Relaxed structures: GaAs0.75Sb0.25/Al0.0625Ga0.9375As0.9375Sb0.0625 on GaAs(001)

Each layer is strained to the substrate's lattice, and an alloy is one quasirandom cell.

A superlattice of the two layers (Al2As40Ga46Sb8), relaxed in r2SCAN:
96
Lattice="7.9917 0 0 0 7.9917 0 0 0 34.718" pbc="T T T"
Ga 3.923 3.998 0.672
Ga 0.081 4.067 0.715
Ga 7.982 7.935 0.811
Ga 4.002 7.987 0.756
As 2.001 0 2.181
As 5.992 0.005 2.236
As 2.004 3.991 2.171
Sb 5.995 3.999 2.225
Ga 1.995 1.994 3.616
Ga 1.957 5.991 3.564
Ga 6.076 6.086 3.725
Ga 5.997 1.918 3.766
As 0.055 1.983 5.117
As 3.942 1.98 5.122
As 0.075 6.006 5.114
Sb 3.957 6.004 5.171
Ga 0.09 3.993 6.537
Ga 0.107 0 6.552
Ga 3.903 3.889 6.635
Ga 3.885 0.102 6.655
As 1.971 0.02 8.107
Sb 6.014 0.017 8.111
As 1.974 3.977 8.103
Sb 6.014 3.977 8.114
Ga 1.98 1.986 9.541
Ga 1.996 6.008 9.517
Ga 6.008 1.996 9.742
Ga 5.99 5.994 9.716
As 0.059 1.981 11.036
As 3.937 1.984 11.041
As 0.056 6.012 11.037
As 3.935 6.01 11.04
Ga 0.109 3.98 12.397
Ga 3.88 3.998 12.431
Ga 0.031 0.02 12.479
Ga 3.966 0.001 12.503
As 1.979 0.019 13.94
As 6.014 0.033 13.892
As 1.974 3.973 13.936
Sb 6.009 3.983 13.894
Ga 1.902 5.992 15.302
Ga 1.995 1.994 15.402
Ga 6.107 6.095 15.353
Ga 5.994 1.919 15.455
Sb 3.991 6.009 16.799
As 0.012 1.979 16.858
As 3.983 1.974 16.861
As 0.022 6.016 16.854
Al 0.018 0.004 18.302
Ga 4.002 3.933 18.31
Ga 7.988 3.992 18.267
Ga 3.975 0.052 18.352
As 2 3.999 19.707
As 5.995 3.997 19.713
As 5.996 7.987 19.716
As 1.992 7.99 19.751
Ga 2.062 2.008 21.117
Ga 5.931 1.996 21.108
Ga 2.002 5.985 21.168
Ga 5.989 5.993 21.159
As 3.998 2.001 22.586
Sb 7.99 2 22.634
As 3.997 5.989 22.588
As 7.989 5.989 22.594
Ga 3.997 3.998 24.015
Ga 3.995 7.988 24.013
Ga 7.989 4.093 24.113
Ga 0 7.893 24.109
As 2.019 4.014 25.472
As 5.971 4.015 25.472
As 2.017 7.972 25.474
As 5.973 7.972 25.474
Ga 1.997 2 26.873
Ga 5.993 2.002 26.87
Ga 2.012 5.991 26.899
Ga 5.977 5.989 26.896
As 3.997 2 28.294
As 7.989 2 28.296
As 3.997 5.989 28.295
As 7.989 5.991 28.3
Al 7.982 0 29.711
Ga 0.001 3.995 29.728
Ga 3.993 4.012 29.701
Ga 4.003 7.973 29.688
As 2.016 4.015 31.135
As 5.973 4.015 31.129
As 2.014 7.97 31.086
As 5.976 7.973 31.123
Ga 2.094 1.972 32.473
Ga 5.892 1.998 32.496
Ga 2.003 6.021 32.569
Ga 5.989 5.995 32.587
Sb 0.007 1.979 33.962
As 3.982 1.978 34.001
As 0.01 6.023 34.006
As 3.986 6.012 34.007
